Relaxed point defects in SbCsLa2Te2 (P-3m1)

Each is one defect in a periodic cell, named by the atoms that it adds and removes. Nearby atoms may have rearranged, and its site needn't be the most stable one. Unless it was free, the lattice is the bulk crystal's, which may come from another functional.

One Te vacancy (Cs9La18Sb9Te17, charge +2), relaxed in r2SCAN+rVV10:
53
Lattice="-14.0405 0 0 -7.0203 -12.1594 0 -7.0203 4.0531 12.6651" pbc="T T T"
Sb -21.037 -12.146 0.036
Sb -16.405 -12.14 0.044
Sb -11.7 -12.147 0.01
Sb -18.716 -8.135 0.044
Sb -16.372 -4.054 0.014
Sb -7.027 -4.054 0.012
La -16.21 -9.359 1.726
La -7.176 -9.364 1.731
La -11.697 -1.534 1.725
La -11.698 -9.469 1.918
La -14.05 -5.392 1.917
La -9.346 -5.394 1.919
La -4.678 -5.403 1.895
La -7.02 -1.347 1.893
La -2.337 -1.346 1.896
Te -7.002 -6.827 3.649
Te -11.7 -6.749 3.636
Te -9.415 -2.649 3.645
Te -14.111 -10.788 3.654
Te -9.282 -10.785 3.653
Te -16.399 -6.825 3.654
Te -4.68 -2.697 3.651
Te -13.982 -2.641 3.652
Cs -14.013 -8.087 6.346
Cs -9.387 -8.088 6.347
Cs -16.36 -4.056 6.312
Cs -11.699 -4.083 6.348
Cs -7.039 -4.061 6.311
Cs -4.677 0.023 6.314
Cs -18.719 -8.059 6.371
Cs -14.072 -0.021 6.374
Cs -9.325 -0.022 6.37
Te -23.392 -5.398 9.034
Te -18.721 -5.398 9.015
Te -14.053 -5.396 9.04
Te -21.059 -1.356 9.018
Te -16.381 -1.353 9.026
Te -11.694 -1.345 9.022
Te -18.723 2.692 9.036
Te -14.032 2.705 9.02
Te -9.364 2.698 9.018
La -18.717 -2.698 10.72
La -25.74 -6.752 10.772
La -21.047 -6.761 10.756
La -16.39 -6.768 10.759
La -23.402 -2.684 10.762
La -14.028 -2.683 10.762
La -21.076 1.35 10.76
La -16.361 1.354 10.757
La -11.698 1.354 10.806
Sb -21.012 -4.023 12.646
Sb -16.422 -4.027 12.643
Sb -18.72 -0.05 12.643

One Sb vacancy (Cs9La18Sb8Te18, charge +3), relaxed in r2SCAN+rVV10:
53
Lattice="-14.0405 0 0 -7.0203 -12.1594 0 -7.0203 4.0531 12.6651" pbc="T T T"
La -11.709 -9.454 1.897
La -16.366 -9.449 1.898
La -14.043 -5.417 1.897
La -9.367 -5.41 1.858
La -4.675 -5.407 1.862
La -7.019 -1.343 1.863
La -7.017 -9.225 2.006
La -11.499 -1.464 2.007
La -2.546 -1.47 2.009
Te -9.279 -10.852 3.532
Te -18.79 -10.848 3.535
Te -14.038 -2.612 3.531
Te -14.041 -10.823 3.64
Te -16.4 -6.744 3.639
Te -11.689 -6.747 3.635
Te -7.021 -6.677 3.7
Te -9.293 -2.744 3.695
Te -4.747 -2.742 3.704
Cs -18.686 -8.168 6.327
Cs -9.402 -8.172 6.327
Cs -14.043 -8.108 6.32
Cs -16.304 -4.052 6.326
Cs -11.78 -4.055 6.326
Cs -7.021 -4.054 6.325
Cs -14.038 0 6.332
Cs -9.396 0.058 6.325
Cs -4.641 0.066 6.326
Te -23.337 -5.365 8.948
Te -18.792 -5.365 8.956
Te -21.058 -1.429 8.953
Te -16.393 -1.363 9.013
Te -11.685 -1.366 9.014
Te -14.038 2.716 9.012
Te -14.043 -5.494 9.123
Te -18.802 2.743 9.122
Te -9.291 2.742 9.114
La -25.536 -6.638 10.645
La -16.584 -6.643 10.644
La -21.066 1.118 10.647
La -21.064 -6.765 10.789
La -23.406 -2.698 10.791
La -18.71 -2.697 10.792
La -14.04 -2.692 10.757
La -16.37 1.343 10.755
La -11.71 1.339 10.754
Sb -21.057 -4.053 12.652
Sb -16.361 -4.09 12.658
Sb -11.719 -4.089 12.66
Sb -18.741 0.034 12.66
Sb -14.042 0 12.664
Sb -9.341 0.034 12.659
Sb -16.419 4.053 12.661
Sb -11.663 4.05 12.656

One Cs vacancy (Cs8La18Sb9Te18, charge -1), relaxed in r2SCAN+rVV10:
53
Lattice="-14.0405 0 0 -7.0203 -12.1594 0 -7.0203 4.0531 12.6651" pbc="T T T"
Sb -7.016 -4.057 0.01
La -16.384 -9.464 1.895
La -11.689 -9.463 1.896
La -7.018 -9.47 1.879
La -14.038 -5.399 1.893
La -9.362 -5.413 1.876
La -4.669 -5.409 1.879
La -11.708 -1.355 1.893
La -7.016 -1.347 1.877
La -2.328 -1.345 1.886
Te -18.732 -10.817 3.61
Te -9.342 -10.814 3.612
Te -7.016 -6.752 3.634
Te -14.041 -2.69 3.615
Te -9.347 -2.712 3.636
Te -4.681 -2.704 3.636
Te -14.038 -10.823 3.672
Te -16.39 -6.75 3.673
Te -11.687 -6.747 3.672
Cs -23.339 -8.218 6.324
Cs -18.782 -8.221 6.323
Cs -14.039 -8.108 6.333
Cs -7.016 -4.057 6.316
Cs -16.315 -3.944 6.323
Cs -11.759 -3.946 6.325
Cs -18.592 -0.001 6.324
Cs -9.482 -0.005 6.324
Te -23.407 -5.412 8.973
Te -18.708 -5.415 8.97
Te -14.037 -5.412 9.015
Te -21.059 -1.346 8.973
Te -16.359 -1.342 9.038
Te -11.716 -1.346 9.037
Te -18.722 2.698 9.013
Te -14.039 2.677 9.037
Te -9.355 2.698 9.016
La -18.71 -2.699 10.747
La -25.729 -6.756 10.768
La -21.059 -6.769 10.75
La -16.384 -6.754 10.767
La -23.407 -2.699 10.751
La -14.037 -2.694 10.767
La -21.056 1.339 10.77
La -16.369 1.344 10.77
La -11.707 1.342 10.767
Sb -14.036 -8.111 12.639
Sb -23.397 -8.106 12.66
Sb -18.721 -8.103 12.656
Sb -25.732 -4.057 12.655
Sb -21.056 -4.056 12.653
Sb -16.385 -4.056 12.654
Sb -23.393 -0.005 12.657
Sb -18.72 -0.008 12.659

One La vacancy (Cs9La17Sb9Te18, charge -3), loosely relaxed in r2SCAN+rVV10:
53
Lattice="-14.0405 0 0 -7.0203 -12.1594 0 -7.0203 4.0531 12.6651" pbc="T T T"
La -14.043 -5.4 1.844
La -16.457 -9.463 1.897
La -11.628 -9.461 1.895
La -9.319 -5.461 1.893
La -4.728 -5.462 1.896
La -11.733 -1.277 1.894
La -7.024 -1.35 1.894
La -2.309 -1.275 1.896
Te -14.041 -10.794 3.62
Te -9.37 -2.698 3.624
Te -4.673 -2.698 3.621
Te -18.608 -10.868 3.692
Te -9.478 -10.869 3.695
Te -16.359 -6.736 3.657
Te -11.723 -6.734 3.659
Te -7.022 -6.611 3.695
Te -14.037 -2.721 3.657
Cs -23.352 -8.131 6.256
Cs -18.773 -8.133 6.257
Cs -14.043 -8.128 6.329
Cs -16.405 -4.036 6.327
Cs -11.68 -4.036 6.329
Cs -14.039 0.065 6.256
Cs -7.021 -3.971 6.353
Cs -9.296 -0.033 6.354
Cs -4.747 -0.033 6.353
Te -23.409 -5.43 8.99
Te -18.723 -5.434 8.993
Te -14.043 -5.4 8.998
Te -21.058 -1.348 9.015
Te -16.355 -1.337 8.99
Te -11.727 -1.336 8.986
Te -18.698 2.726 8.99
Te -14.042 2.71 9.014
Te -9.389 2.717 8.99
La -21.066 -6.736 10.783
La -16.346 -6.732 10.848
La -23.422 -2.708 10.782
La -18.702 -2.712 10.783
La -16.394 1.349 10.779
La -11.694 1.347 10.78
La -21.063 1.375 10.783
La -25.783 -6.728 10.856
La -14.042 -2.741 10.853
Sb -16.423 -4.022 12.627
Sb -11.654 -4.02 12.624
Sb -7.02 4.002 12.625
Sb -23.392 -8.107 12.651
Sb -18.733 -8.107 12.653
Sb -21.061 -4.056 12.661
Sb -18.713 0.008 12.662
Sb -14.042 0.016 12.65
Sb -9.37 0.011 12.662

One interstitial Te atom (Cs9La18Sb9Te19, charge -2), loosely relaxed in r2SCAN+rVV10:
55
Lattice="-14.0405 0 0 -7.0203 -12.1594 0 -7.0203 4.0531 12.6651" pbc="T T T"
Sb -11.704 -12.14 0.01
Sb -14.039 -8.106 0.012
Sb -9.352 -8.115 0.01
Sb -16.369 -4.066 0.008
Sb -7.026 -4.06 0.008
Sb -11.699 -4.046 0.011
Te -18.743 -10.855 0.706
La -11.703 -9.465 1.888
La -14.044 -5.41 1.881
La -9.352 -5.409 1.876
La -4.676 -5.383 1.88
La -6.989 -1.368 1.883
La -2.372 -1.368 1.885
La -16.354 -9.445 1.96
La -7.065 -9.445 1.987
La -11.71 -1.424 1.985
Te -14.011 -10.829 3.684
Te -9.408 -10.831 3.696
Te -11.695 -6.751 3.659
Te -16.375 -6.718 3.678
Te -7.024 -6.709 3.682
Te -14.086 -2.737 3.691
Te -9.321 -2.735 3.683
Te -4.678 -2.706 3.674
Te -18.729 -10.796 4.095
Cs -23.371 -8.123 6.311
Cs -14.062 -8.12 6.31
Cs -21.003 -4.02 6.321
Cs -16.432 -4.028 6.328
Cs -11.7 -4.022 6.313
Cs -18.727 -0.056 6.327
Cs -18.716 -7.98 6.373
Cs -14.136 -0.063 6.381
Cs -9.273 -0.06 6.374
Te -23.322 -5.358 8.915
Te -14.111 -5.359 8.93
Te -18.715 2.622 8.93
Te -18.709 -5.366 9.024
Te -21.024 -1.367 9.023
Te -16.413 -1.371 9.025
Te -11.699 -1.327 8.98
Te -14.011 2.694 8.975
Te -9.382 2.692 8.969
La -11.686 -6.744 10.439
La -21.033 -6.764 10.78
La -16.405 -6.779 10.783
La -23.403 -2.672 10.779
La -18.718 -2.7 10.823
La -14.031 -2.669 10.783
La -21.096 1.343 10.777
La -16.341 1.345 10.782
La -11.697 1.355 10.785
Sb -11.693 -3.742 12.573
Sb -16.089 3.901 12.572
Sb -7.313 3.884 12.584

One interstitial Te atom (Cs9La18Sb9Te19, charge -1, atomic moments summing to 0.5 μB), loosely relaxed in r2SCAN+rVV10:
55
Lattice="-14.0405 0 0 -7.0203 -12.1594 0 -7.0203 4.0531 12.6651" pbc="T T T"
Sb -11.686 -12.146 0.031
Sb -14.042 -8.106 0.023
Sb -9.342 -8.115 0.024
Sb -7.019 -4.056 0.021
Sb -16.368 -4.045 0.027
Sb -11.696 -4.033 0.03
Sb -0.412 -0.2 0.008
Te -18.957 -11.053 0.445
La -16.44 -9.497 1.89
La -11.716 -9.46 1.904
La -14.056 -5.426 1.9
La -9.349 -5.415 1.894
La -4.673 -5.414 1.886
La -7.002 -1.354 1.896
La -7.062 -9.459 1.983
La -11.712 -1.455 2.037
La -2.428 -1.402 1.991
Te -14.059 -10.811 3.66
Te -9.405 -10.815 3.711
Te -16.389 -6.77 3.658
Te -11.697 -6.748 3.67
Te -7.015 -6.727 3.676
Te -14.088 -2.753 3.726
Te -9.306 -2.739 3.692
Te -4.714 -2.729 3.686
Te -18.727 -10.813 3.96
Cs -23.346 -8.118 6.314
Cs -14.082 -8.131 6.307
Cs -20.971 -4.009 6.316
Cs -16.434 -4.041 6.328
Cs -11.679 -4.003 6.316
Cs -18.733 -0.029 6.338
Cs -18.712 -8.02 6.381
Cs -14.103 -0.037 6.401
Cs -9.291 -0.036 6.387
Te -23.188 -5.28 8.849
Te -14.11 -5.347 8.921
Te -18.698 -5.348 9.017
Te -21.007 -1.35 9.027
Te -16.396 -1.35 9.048
Te -11.687 -1.333 9.012
Te -18.709 2.649 8.95
Te -14.01 2.705 9.003
Te -9.365 2.703 9.008
La -11.56 -6.63 10.229
La -20.998 -6.745 10.781
La -16.433 -6.744 10.775
La -23.372 -2.652 10.788
La -18.709 -2.69 10.838
La -14.023 -2.665 10.798
La -21.084 1.323 10.785
La -16.336 1.361 10.802
La -11.69 1.362 10.808
Sb -11.643 -3.812 12.581
Sb -16.089 3.988 12.597

One interstitial Sb atom (Cs9La18Sb10Te18, charge +1), loosely relaxed in r2SCAN+rVV10:
55
Lattice="-14.0405 0 0 -7.0203 -12.1594 0 -7.0203 4.0531 12.6651" pbc="T T T"
Sb -18.541 -8.025 0.004
Sb -9.472 -8.127 0.071
La -7.023 -1.398 1.8
La -16.348 -9.506 1.882
La -11.769 -9.545 1.909
La -14.032 -5.45 1.883
La -9.35 -5.391 1.9
La -4.651 -5.402 1.887
La -11.672 -1.401 1.882
La -2.389 -1.437 1.888
La -21.162 -9.443 2.818
Te -14.069 -10.916 3.63
Te -16.374 -6.8 3.636
Te -11.678 -6.811 3.616
Te -14.035 -2.725 3.617
Te -9.336 -2.713 3.614
Te -4.733 -2.721 3.622
Te -18.608 -10.911 3.783
Te -7.009 -6.546 3.841
Te -2.557 1.176 3.852
Cs -14.027 -8.235 6.254
Cs -16.437 -4.052 6.254
Cs -11.64 -4.069 6.253
Cs -18.641 -8.095 6.385
Cs -9.417 -8.108 6.389
Cs -7.021 -3.973 6.365
Cs -14.044 -0.139 6.392
Cs -9.307 -0.099 6.353
Cs -4.786 -0.122 6.378
Te -14.047 -5.463 8.736
Te -23.376 -5.427 8.991
Te -18.731 -5.417 9.004
Te -21.049 -1.42 9.017
Te -16.397 -1.413 9.017
Te -11.663 -1.406 9
Te -18.716 2.62 8.988
Te -9.34 2.603 8.978
Te -14.026 2.652 8.996
La -25.745 -6.796 10.613
La -16.375 -6.829 10.618
La -14.014 -2.776 10.647
La -23.349 -2.731 10.736
La -21.044 1.243 10.719
La -21.056 -6.807 10.759
La -18.737 -2.735 10.763
La -16.363 1.303 10.759
La -11.693 1.296 10.761
Sb -13.999 -5.506 12.542
Sb -14.031 -0.091 12.621
Sb -21.113 3.786 12.646
Sb -16.421 4.037 12.615
Sb -11.671 4.021 12.616
Sb -21.043 -4.102 12.658
Sb -23.382 -0.046 12.651
Sb -18.702 -0.046 12.656

One interstitial Sb atom (Cs9La18Sb10Te18, charge +3), relaxed in r2SCAN+rVV10:
55
Lattice="-14.0405 0 0 -7.0203 -12.1594 0 -7.0203 4.0531 12.6651" pbc="T T T"
Sb -9.357 -8.076 0.028
Sb -11.684 -4.06 0.029
Sb -7.042 -4.067 0.028
Sb -16.381 -4.082 0.082
Sb -14.021 0.015 0.084
Sb -4.702 0.015 0.087
La -16.374 -9.456 1.416
La -11.622 -9.394 1.859
La -7.082 -9.396 1.859
La -13.956 -5.371 1.858
La -4.76 -5.381 1.856
La -11.688 -1.435 1.862
La -7.035 -1.442 1.86
La -2.338 -1.349 1.947
La -9.367 -5.396 1.956
Te -14.125 -10.764 3.612
Te -9.347 -10.779 3.675
Te -18.607 -10.735 3.663
Te -16.393 -6.88 3.669
Te -11.72 -6.763 3.681
Te -7.008 -6.76 3.669
Te -14.023 -2.715 3.679
Te -9.36 -2.669 3.679
Te -4.7 -2.724 3.673
Sb -16.351 -9.474 4.77
Cs -23.403 -8.113 6.378
Cs -16.377 -4.07 6.361
Cs -21.061 -4.046 6.379
Cs -11.703 -4.046 6.38
Cs -14.015 0.01 6.358
Cs -4.698 0.011 6.35
Cs -19.003 -7.94 6.555
Cs -13.746 -7.925 6.575
Cs -9.364 -0.335 6.58
Te -16.382 -1.349 8.977
Te -9.37 2.718 9.033
Te -23.402 -5.41 9.06
Te -18.692 -5.359 9.1
Te -14.063 -5.369 9.101
Te -21.018 -1.345 9.098
Te -11.739 -1.347 9.099
Te -18.707 2.657 9.095
Te -14.063 2.659 9.1
La -25.768 -6.776 10.768
La -21.025 -6.77 10.76
La -16.382 -6.772 10.825
La -23.396 -2.671 10.765
La -18.663 -2.664 10.777
La -14.092 -2.669 10.775
La -16.381 1.293 10.776
La -21.086 1.367 10.824
La -11.681 1.363 10.825
Sb -20.999 -4.017 12.649
Sb -11.761 -4.023 12.638
Sb -16.385 3.98 12.644

One interstitial Sb atom (Cs9La18Sb10Te18, charge -1), relaxed in r2SCAN+rVV10:
55
Lattice="-14.0405 0 0 -7.0203 -12.1594 0 -7.0203 4.0531 12.6651" pbc="T T T"
Sb -15.853 -12.138 0.017
Sb -18.723 -12.021 0.001
Sb -14.052 -8.098 0.02
Sb -9.334 -8.101 0.018
Sb -16.369 -4.023 0.023
Sb -7.049 -4.02 0.024
Sb -4.679 0.008 0.028
Sb -11.715 -4.055 0.135
Sb -0.525 -0.019 0.061
La -16.473 -9.572 1.816
La -6.906 -9.583 1.815
La -4.682 -5.452 1.831
La -11.695 -9.455 1.911
La -14.086 -5.454 1.915
La -9.322 -5.453 1.917
La -6.928 -1.38 1.982
La -2.445 -1.397 2
La -11.733 -1.603 2.368
Te -16.437 -6.833 3.616
Te -6.973 -6.832 3.61
Te -14.057 -10.784 3.669
Te -9.344 -10.78 3.669
Te -11.701 -6.748 3.684
Te -4.694 -2.796 3.708
Te -14.22 -2.821 3.825
Te -9.208 -2.803 3.8
Te -18.727 -10.842 3.856
Cs -23.304 -8.085 6.289
Cs -14.128 -8.083 6.289
Cs -20.917 -4.029 6.328
Cs -16.508 -4.033 6.344
Cs -11.695 -4.021 6.34
Cs -4.682 0.016 6.327
Cs -18.719 -8.067 6.379
Cs -14.121 0.005 6.41
Cs -9.291 0.01 6.407
Te -23.167 -5.234 8.851
Te -14.244 -5.243 8.871
Te -18.711 2.796 8.868
Te -18.711 -5.282 8.993
Te -11.699 -1.324 9.016
Te -14.047 2.716 9.037
Te -9.347 2.723 9.034
Te -20.999 -1.238 9.081
Te -16.434 -1.232 9.089
La -11.672 -6.391 10.186
La -20.945 -6.687 10.733
La -16.481 -6.699 10.75
La -23.349 -2.603 10.787
La -14.087 -2.604 10.786
La -11.703 1.38 10.8
La -18.72 -2.634 10.866
La -20.985 1.498 10.875
La -16.474 1.508 10.884
Sb -11.684 -3.988 12.529

One interstitial Sb atom (Cs9La18Sb10Te18, charge +2, atomic moments summing to 0.5 μB), relaxed in r2SCAN+rVV10:
55
Lattice="-14.0405 0 0 -7.0203 -12.1594 0 -7.0203 4.0531 12.6651" pbc="T T T"
Sb -9.357 -8.081 0.03
Sb -11.684 -4.06 0.031
Sb -7.034 -4.062 0.03
Sb -16.38 -4.075 0.06
Sb -14.025 0.009 0.062
Sb -4.698 0.014 0.061
La -16.364 -9.451 1.509
La -11.642 -9.409 1.863
La -7.066 -9.413 1.867
La -13.976 -5.376 1.864
La -9.36 -5.399 1.947
La -4.739 -5.386 1.867
La -11.689 -1.414 1.869
La -7.029 -1.417 1.866
La -2.342 -1.35 1.933
Te -18.735 -10.811 3.696
Te -14.017 -10.816 3.674
Te -9.356 -10.792 3.667
Te -11.715 -6.759 3.675
Te -7.003 -6.762 3.674
Te -16.378 -6.746 3.694
Te -14.032 -2.707 3.67
Te -9.358 -2.674 3.675
Te -4.698 -2.717 3.672
Sb -16.369 -9.469 4.639
Cs -23.4 -8.117 6.369
Cs -21.056 -4.048 6.37
Cs -16.38 -4.046 6.373
Cs -11.709 -4.044 6.37
Cs -18.714 -0.003 6.368
Cs -14.048 -0.004 6.374
Cs -18.96 -7.965 6.541
Cs -13.794 -7.96 6.544
Cs -9.361 -0.28 6.547
Te -23.401 -5.408 9.044
Te -16.381 -1.352 8.999
Te -9.364 2.711 9.045
Te -18.698 -5.366 9.092
Te -14.062 -5.364 9.092
Te -21.018 -1.352 9.094
Te -11.742 -1.349 9.092
Te -18.699 2.661 9.092
Te -14.063 2.666 9.096
La -25.759 -6.767 10.773
La -21.04 -6.762 10.774
La -16.379 -6.769 10.824
La -23.4 -2.682 10.773
La -18.672 -2.673 10.789
La -14.08 -2.674 10.791
La -16.379 1.303 10.791
La -21.079 1.362 10.822
La -11.683 1.362 10.823
Sb -21.005 -4.017 12.641
Sb -11.75 -4.028 12.642
Sb -16.385 3.992 12.646

One interstitial Cs atom (Cs10La18Sb9Te18, charge +1), relaxed in r2SCAN+rVV10:
55
Lattice="-14.0405 0 0 -7.0203 -12.1594 0 -7.0203 4.0531 12.6651" pbc="T T T"
Sb -18.723 -8.105 0.011
Sb -14.035 -8.106 0.014
Sb -9.361 -8.115 0.002
Sb -16.378 -4.053 0.006
Sb -11.702 -4.048 0.002
Sb -7.01 -4.048 0.003
Sb -14.036 0 0.004
Sb -9.357 -0.002 0.011
Sb -4.682 0.001 0.005
La -16.38 -9.458 1.813
La -9.358 -5.401 1.821
La -11.676 -9.465 1.874
La -7.043 -9.463 1.872
La -14.028 -5.379 1.87
La -4.685 -5.379 1.872
La -11.713 -1.371 1.871
La -7.005 -1.369 1.872
La -2.341 -1.351 1.892
Te -18.784 -10.847 3.634
Te -13.976 -10.846 3.637
Te -16.379 -6.678 3.631
Te -11.651 -6.728 3.57
Te -7.065 -6.727 3.568
Te -9.357 -2.753 3.575
Te -9.357 -10.813 3.658
Te -14.044 -2.696 3.655
Te -4.679 -2.698 3.659
Cs -16.385 -9.456 5.72
Cs -23.402 -8.14 6.319
Cs -21.033 -4.034 6.318
Cs -11.726 -4.034 6.318
Cs -16.38 -4.032 6.351
Cs -18.701 -0.01 6.354
Cs -14.056 -0.01 6.352
Cs -19.29 -7.77 6.46
Cs -13.476 -7.767 6.458
Cs -9.359 -0.659 6.46
Te -23.393 -5.405 8.981
Te -16.377 -1.353 9.033
Te -18.712 -5.364 9.069
Te -14.048 -5.366 9.075
Te -21.026 -1.369 9.07
Te -11.732 -1.366 9.072
Te -18.688 2.677 9.069
Te -14.067 2.673 9.068
Te -9.357 2.694 9.146
La -25.729 -6.75 10.8
La -21.062 -6.753 10.8
La -16.38 -6.744 10.817
La -23.399 -2.712 10.804
La -18.699 -2.688 10.81
La -14.058 -2.688 10.812
La -21.044 1.343 10.817
La -16.377 1.327 10.809
La -11.71 1.344 10.819

One interstitial La atom (Cs9La19Sb9Te18, charge +3), relaxed in r2SCAN+rVV10:
55
Lattice="-14.0405 0 0 -7.0203 -12.1594 0 -7.0203 4.0531 12.6651" pbc="T T T"
Sb -9.36 -8.155 0.01
Sb -14.019 -8.092 0.03
Sb -4.695 -8.096 0.027
Sb -11.738 -4.027 0.011
Sb -6.979 -4.027 0.01
Sb -9.363 -0.019 0.028
La -16.372 -9.454 1.635
La -9.359 -5.404 1.838
La -11.664 -9.451 1.884
La -7.05 -9.456 1.883
La -14.016 -5.373 1.88
La -4.697 -5.377 1.887
La -11.71 -1.381 1.883
La -7.007 -1.377 1.888
La -2.34 -1.35 1.895
Te -11.664 -6.733 3.577
Te -7.052 -6.736 3.575
Te -9.358 -2.739 3.578
Te -9.356 -10.808 3.661
Te -14.04 -2.698 3.659
Te -4.684 -2.703 3.661
Te -18.634 -10.756 3.821
Te -14.122 -10.754 3.813
Te -16.382 -6.856 3.819
La -16.378 -9.459 5.435
Cs -23.399 -8.13 6.32
Cs -21.04 -4.043 6.319
Cs -11.723 -4.039 6.321
Cs -16.377 -4.005 6.388
Cs -18.685 -0.018 6.389
Cs -14.074 -0.021 6.388
Cs -19.299 -7.768 6.498
Cs -13.46 -7.76 6.5
Cs -9.368 -0.676 6.503
Te -9.359 2.698 8.632
Te -23.4 -5.401 8.997
Te -16.378 -1.351 9.05
Te -18.718 -5.355 9.079
Te -14.045 -5.359 9.083
Te -21.02 -1.377 9.079
Te -11.74 -1.376 9.085
Te -18.68 2.679 9.081
Te -14.075 2.679 9.082
La -25.74 -6.752 10.784
La -21.06 -6.751 10.78
La -16.381 -6.752 10.757
La -23.398 -2.701 10.786
La -18.686 -2.681 10.804
La -14.069 -2.683 10.81
La -21.059 1.349 10.752
La -16.377 1.321 10.804
La -11.7 1.349 10.762
Sb -9.358 0.009 12.66
Sb -7.027 4.048 12.658
Sb -11.695 4.052 12.659

One interstitial La atom (Cs9La19Sb9Te18, charge +2, atomic moments summing to 0.4 μB), relaxed in r2SCAN+rVV10:
55
Lattice="-14.0405 0 0 -7.0203 -12.1594 0 -7.0203 4.0531 12.6651" pbc="T T T"
Sb -14.008 -8.092 0.029
Sb -9.355 -8.145 0.01
Sb -4.708 -8.088 0.034
Sb -11.731 -4.033 0.009
Sb -6.981 -4.035 0.009
Sb -9.36 -0.028 0.022
La -16.382 -9.453 1.657
La -9.357 -5.4 1.829
La -11.651 -9.451 1.867
La -7.048 -9.461 1.875
La -14.014 -5.376 1.869
La -4.689 -5.372 1.876
La -11.711 -1.382 1.871
La -7.003 -1.388 1.868
La -2.336 -1.352 1.876
Te -11.664 -6.732 3.575
Te -7.052 -6.733 3.57
Te -9.361 -2.735 3.579
Te -9.359 -10.813 3.664
Te -14.051 -2.696 3.658
Te -4.684 -2.695 3.665
Te -18.653 -10.787 3.806
Te -14.1 -10.767 3.798
Te -16.363 -6.819 3.808
La -16.379 -9.459 5.396
Cs -23.401 -8.13 6.328
Cs -21.043 -4.042 6.326
Cs -11.728 -4.037 6.319
Cs -16.377 -4.014 6.378
Cs -18.688 -0.015 6.381
Cs -14.065 -0.02 6.376
Cs -19.285 -7.771 6.504
Cs -13.471 -7.774 6.503
Cs -9.358 -0.655 6.507
Te -9.368 2.704 8.653
Te -23.403 -5.403 8.977
Te -18.717 -5.361 9.081
Te -14.037 -5.36 9.089
Te -21.023 -1.379 9.088
Te -16.375 -1.352 9.056
Te -11.736 -1.38 9.087
Te -18.679 2.681 9.087
Te -14.071 2.676 9.079
La -25.727 -6.743 10.804
La -21.085 -6.741 10.802
La -16.387 -6.744 10.773
La -23.402 -2.719 10.807
La -18.695 -2.684 10.823
La -14.07 -2.682 10.821
La -21.056 1.349 10.771
La -16.381 1.327 10.825
La -11.71 1.351 10.774
Sb -18.724 -8.104 12.662
Sb -14.049 -8.109 12.651
Sb -9.359 0.008 12.651

Te in place of one Cs atom (Cs8La18Sb9Te19, charge +1), loosely relaxed in r2SCAN+rVV10:
54
Lattice="-14.0405 0 0 -7.0203 -12.1594 0 -7.0203 4.0531 12.6651" pbc="T T T"
Sb -18.647 -8.147 0.013
Sb -16.303 -4.102 0.008
La -16.37 -9.495 1.923
La -11.645 -9.484 1.888
La -6.998 -9.491 1.877
La -14.004 -5.399 1.917
La -9.328 -5.413 1.855
La -4.643 -5.425 1.891
La -11.697 -1.354 1.875
La -6.992 -1.369 1.858
La -2.299 -1.359 1.872
Te -18.728 -10.833 3.6
Te -14.006 -10.826 3.623
Te -9.333 -10.838 3.624
Te -16.345 -6.773 3.634
Te -11.655 -6.765 3.622
Te -7 -6.767 3.61
Te -14.018 -2.688 3.604
Te -9.338 -2.708 3.597
Te -4.656 -2.712 3.61
Cs -18.697 -8.173 6.258
Cs -14.004 -8.12 6.312
Cs -9.367 -8.092 6.28
Cs -7.019 -4.051 6.284
Cs -16.307 -4.033 6.253
Cs -11.728 -3.942 6.302
Cs -9.466 -0.015 6.299
Cs -4.709 -0.001 6.282
Te -15.084 0.601 7.308
Te -23.378 -5.432 8.973
Te -18.723 -5.403 8.972
Te -14.018 -5.397 8.99
Te -21.032 -1.358 8.975
Te -16.2 -1.364 8.979
Te -11.689 -1.354 9.036
Te -13.926 2.544 8.981
Te -18.693 2.692 9.014
Te -9.348 2.687 8.992
La -25.731 -6.765 10.748
La -16.361 -6.761 10.728
La -23.378 -2.719 10.731
La -21.043 1.346 10.748
La -21.066 -6.684 10.798
La -13.875 -2.773 10.847
La -18.79 -2.74 10.806
La -11.556 1.249 10.847
La -16.438 1.384 10.849
Sb -23.364 -8.101 12.627
Sb -18.724 -8.124 12.581
Sb -14.03 -8.111 12.628
Sb -16.373 -4.029 12.578
Sb -18.704 -0.031 12.625
Sb -14.017 -0.008 12.619
Sb -21.048 -4.065 12.652

Te in place of one Cs atom (Cs8La18Sb9Te19, charge -1), relaxed in r2SCAN+rVV10:
54
Lattice="-14.0405 0 0 -7.0203 -12.1594 0 -7.0203 4.0531 12.6651" pbc="T T T"
Sb -11.712 -12.125 0.018
Sb -16.342 -4.019 0.03
Sb -11.7 -4.034 0.009
Sb -7.012 -4.044 0.005
La -16.364 -9.474 1.866
La -11.695 -9.406 1.893
La -6.998 -9.422 1.855
La -14.032 -5.41 1.894
La -9.356 -5.382 1.886
La -4.666 -5.404 1.861
La -11.662 -1.293 1.855
La -7.012 -1.342 1.898
La -2.362 -1.288 1.918
Te -9.337 -10.709 3.536
Te -18.724 -10.791 3.583
Te -16.372 -6.812 3.606
Te -7.004 -6.72 3.647
Te -9.372 -2.678 3.648
Te -4.688 -2.727 3.631
Te -14.021 -2.624 3.626
Te -14.022 -10.81 3.67
Te -11.689 -6.707 3.694
Te -14.779 -1.416 6.204
Cs -23.322 -8.202 6.332
Cs -18.806 -8.242 6.328
Cs -14.01 -8.132 6.333
Cs -16.558 -4.381 6.337
Cs -7.044 -4.016 6.328
Cs -18.475 -0.016 6.271
Cs -9.505 0.023 6.326
Cs -11.813 -3.882 6.38
Te -23.406 -5.383 8.987
Te -14.055 -5.433 9.028
Te -21.029 -1.297 8.958
Te -16.319 -1.323 9.021
Te -18.699 2.701 9.008
Te -9.35 2.731 9.018
Te -18.777 -5.42 9.062
Te -11.652 -1.29 9.109
Te -14.026 2.702 9.063
La -18.71 -2.674 10.747
La -13.995 -2.689 10.746
La -21.083 -6.754 10.785
La -25.733 -6.742 10.755
La -16.387 -6.739 10.8
La -23.369 -2.663 10.756
La -21.048 1.373 10.777
La -16.351 1.377 10.775
La -11.687 1.382 10.802
Sb -25.705 -4.041 12.634
Sb -16.376 -4.002 12.634
Sb -23.392 -8.103 12.655
Sb -14.036 -8.088 12.653
Sb -21.042 -4.015 12.652
